Relaxed structures: Ca(OH)2 on MoTeS

In the stack, the two sheets are strained by up to about 3% to share a cell.

The stack (Ca12H24Mo13O24S13Te13), relaxed in r2SCAN+rVV10:
99
Lattice="12.2513 0 0 -6.1256 10.6099 0 0 0 23.8834" pbc="T T F"
Te 7.068 0.275 7.019
Te 3.771 1.088 7.02
Te 0.472 1.902 7.018
Te 9.423 2.719 7.019
Te 6.127 3.536 7.02
Te 2.831 4.351 7.016
Te -0.472 5.167 7.014
Te 8.479 5.984 7.018
Te 5.185 6.802 7.019
Te 1.885 7.62 7.015
Te -1.416 8.435 7.016
Te -4.712 9.25 7.02
Te 4.241 10.067 7.019
Mo 8.952 0.814 8.893
Mo 5.654 1.634 8.895
Mo 2.358 2.448 8.89
Mo -0.942 3.26 8.888
Mo 8.011 4.078 8.893
Mo 4.717 4.899 8.891
Mo 1.416 5.714 8.882
Mo -1.887 6.528 8.885
Mo 7.069 7.347 8.893
Mo 3.771 8.164 8.889
Mo 0.467 8.981 8.887
Mo -2.83 9.795 8.892
Mo -6.125 10.609 8.892
S 7.063 0.271 10.35
S 0.476 1.903 10.345
S 9.428 2.715 10.348
S 2.831 4.36 10.337
S -0.466 5.169 10.328
S 8.484 5.981 10.347
S 5.184 6.806 10.347
S 1.879 7.621 10.331
S -1.419 8.428 10.34
S 3.767 1.09 10.351
S 6.128 3.539 10.353
S -4.713 9.251 10.354
S 4.241 10.065 10.351
H 2.354 0.169 12.658
H 8.476 0.172 12.66
H -0.706 1.94 12.661
H 5.415 1.938 12.655
H 2.356 3.71 12.668
H 8.479 3.705 12.658
H -0.709 5.472 12.676
H 5.413 5.477 12.661
H -3.775 7.239 12.66
H 2.348 7.247 12.672
H -0.714 9.008 12.667
H 5.413 9.014 12.656
O 2.35 0.171 13.621
O 8.484 0.169 13.623
O -0.72 1.938 13.624
O 5.415 1.936 13.618
O 2.344 3.699 13.631
O 8.473 3.712 13.621
O -0.714 5.481 13.639
O 5.416 5.469 13.623
O 2.359 7.237 13.634
O -3.773 7.251 13.623
O -0.704 9.018 13.629
O 5.418 9.008 13.619
Ca 0.309 0.17 14.774
Ca 6.438 0.171 14.775
Ca 3.373 1.937 14.775
Ca 9.497 1.94 14.774
Ca 0.307 3.706 14.778
Ca 6.435 3.705 14.774
Ca -2.754 5.476 14.776
Ca 3.373 5.472 14.777
Ca 0.311 7.244 14.779
Ca 6.436 7.243 14.774
Ca -2.752 9.012 14.775
Ca 3.374 9.011 14.775
O 4.393 0.17 15.938
O 10.519 0.169 15.938
O 1.33 1.938 15.937
O 7.456 1.94 15.937
O -1.734 3.705 15.938
O 4.394 3.704 15.937
O 1.331 5.474 15.939
O 7.456 5.474 15.938
O -1.733 7.246 15.938
O 4.395 7.244 15.937
O -4.796 9.011 15.937
O 1.331 9.012 15.938
H 4.394 0.17 16.9
H 10.519 0.17 16.9
H 1.331 1.938 16.899
H 7.456 1.938 16.899
H -1.732 3.706 16.9
H 4.394 3.706 16.899
H 1.331 5.475 16.902
H 7.456 5.475 16.9
H -1.732 7.244 16.9
H 4.394 7.243 16.899
H -4.795 9.012 16.899
H 1.331 9.012 16.9
